Relaxed point defects in SbS2 (C2/m)

Each is one defect in a periodic cell, named by the atoms that it adds and removes. Nearby atoms may have rearranged, and its site needn't be the most stable one. Unless it was free, the lattice is the bulk crystal's, which may come from another functional.

One interstitial H atom (HS32Sb16, charge +1), relaxed in r2SCAN+rVV10:
49
Lattice="7.6506 -5.8647 0.0539 -1.0996 1.9549 -9.6104 7.6506 9.7745 0.0539" pbc="T T T"
S 5.65 -1.892 -9.062
S 5.796 1.701 -8.953
S 5.679 5.822 -8.985
S 5.68 9.795 -8.972
Sb 1.22 1.994 -8.861
Sb 8.985 0.009 -8.708
Sb 8.929 3.956 -8.679
Sb 8.887 7.843 -8.736
H 6.013 0.379 -8.617
S 3.025 0.061 -8.258
S 3.035 3.933 -8.185
S 10.722 1.945 -8.056
S 10.691 5.939 -8.078
S 7.469 -1.933 -6.143
S 7.474 1.968 -6.111
S 7.472 5.878 -6.126
S 7.481 9.803 -6.128
Sb 5.631 0.023 -5.506
Sb 5.628 3.953 -5.534
Sb 13.286 5.874 -5.514
Sb 5.616 7.854 -5.545
S 2.399 1.904 -5.28
S 10.031 -0.026 -5.225
S 10.037 3.895 -5.213
S 10.027 7.821 -5.211
S 4.171 -1.931 -4.254
S 4.168 5.918 -4.255
S 4.181 2.011 -4.246
S 11.83 3.941 -4.2
Sb 0.928 -0.02 -3.973
Sb 8.575 -1.994 -3.941
Sb 8.592 1.932 -3.922
Sb 8.572 5.856 -3.925
S 6.722 -3.894 -3.357
S 6.752 -0.006 -3.325
S 6.734 3.908 -3.33
S 6.722 7.816 -3.344
S 3.445 0.046 -1.457
S 3.539 3.905 -1.404
S 11.087 5.81 -1.367
S 11.181 1.934 -1.273
Sb 5.09 -2.039 -0.941
Sb 5.164 2.085 -0.837
Sb 12.938 3.883 -0.657
Sb 5.359 5.92 -0.659
S 8.517 -3.83 -0.525
S 8.599 0.08 -0.474
S 8.504 7.84 -0.5
S 8.546 3.899 -0.443

One interstitial H atom (HS32Sb16, charge -1), loosely relaxed in r2SCAN+rVV10:
49
Lattice="7.6506 -5.8647 0.0539 -1.0996 1.9549 -9.6104 7.6506 9.7745 0.0539" pbc="T T T"
S 5.627 -1.975 -9.074
S 5.685 9.744 -9.076
S 5.684 1.79 -8.987
Sb 1.244 2 -8.993
S 5.627 5.91 -8.954
Sb 8.877 7.834 -8.81
Sb 8.868 0.024 -8.745
Sb 8.899 3.934 -8.71
S 2.98 0.097 -8.247
S 2.955 3.863 -8.234
S 10.675 1.971 -8.086
S 10.707 5.876 -8.133
H 1.171 1.903 -6.487
S 7.367 -1.835 -6.179
S 7.454 5.889 -6.152
S 7.36 9.67 -6.241
S 7.468 1.971 -6.03
S 2.206 1.893 -5.595
Sb 13.215 5.953 -5.557
Sb 5.643 7.757 -5.578
S 10.072 7.864 -5.364
Sb 5.555 0.177 -5.346
Sb 5.521 3.806 -5.288
S 10.059 0.024 -5.185
S 10.032 3.819 -5.212
S 4.141 -1.951 -4.284
Sb 0.966 0.021 -4.179
S 11.837 3.993 -4.234
S 4.152 5.875 -4.138
Sb 8.574 -2.025 -4.04
Sb 8.575 5.917 -3.97
Sb 8.65 1.926 -3.876
S 4.48 2.022 -3.836
S 6.722 -3.917 -3.445
S 6.752 7.815 -3.379
S 6.846 -0.126 -3.266
S 6.869 4.063 -3.245
S 3.509 0.026 -1.531
S 3.484 3.869 -1.382
S 11.136 5.802 -1.376
S 11.098 1.943 -1.317
Sb 5.178 1.955 -0.897
Sb 12.861 3.878 -0.762
Sb 5.351 -1.992 -0.745
Sb 5.32 5.842 -0.684
S 8.459 -3.738 -0.582
S 8.507 7.712 -0.608
S 8.54 0.035 -0.447
S 8.49 3.911 -0.42

One interstitial H atom (HS32Sb16, atomic moments summing to 0.5 μB), loosely relaxed in r2SCAN+rVV10:
49
Lattice="7.6506 -5.8647 0.0539 -1.0996 1.9549 -9.6104 7.6506 9.7745 0.0539" pbc="T T T"
S 5.691 -1.93 -9.042
S 5.659 1.921 -9.038
S 5.689 5.834 -8.991
S 5.697 9.783 -8.975
Sb 1.224 2.002 -8.907
Sb 8.919 0.055 -8.769
Sb 8.878 3.959 -8.793
Sb 8.915 7.84 -8.838
S 3.032 -0.034 -8.274
S 2.999 3.952 -8.16
S 10.66 1.99 -8.077
S 10.662 5.928 -8.114
H 2.935 0.756 -6.195
S 7.491 5.942 -6.163
S 7.467 2.019 -6.137
S 7.533 9.805 -6.136
S 7.525 -1.87 -6.021
Sb 5.707 0.026 -5.578
Sb 5.583 3.98 -5.595
Sb 5.624 7.872 -5.637
Sb 13.342 5.941 -5.542
S 2.441 1.772 -5.37
S 10.013 3.914 -5.245
S 10.06 7.782 -5.218
S 9.977 -0.01 -5.118
S 4.217 -1.921 -4.292
S 4.151 2.146 -4.291
S 11.828 3.975 -4.278
S 4.179 5.986 -4.284
Sb 8.592 5.84 -3.965
Sb 0.84 -0.095 -3.918
Sb 8.535 1.988 -3.903
Sb 8.562 -1.92 -3.73
S 6.737 -3.945 -3.356
S 6.676 3.964 -3.386
S 6.688 7.844 -3.391
S 6.665 0.116 -3.336
S 3.54 0.022 -1.438
S 3.534 3.952 -1.386
S 11.182 5.816 -1.405
S 11.186 1.944 -1.337
Sb 5.311 -1.967 -0.825
Sb 5.293 1.958 -0.714
Sb 12.949 3.9 -0.668
Sb 5.295 5.862 -0.688
S 8.545 -3.885 -0.53
S 8.519 0.063 -0.509
S 8.505 3.92 -0.534
S 8.497 7.902 -0.544
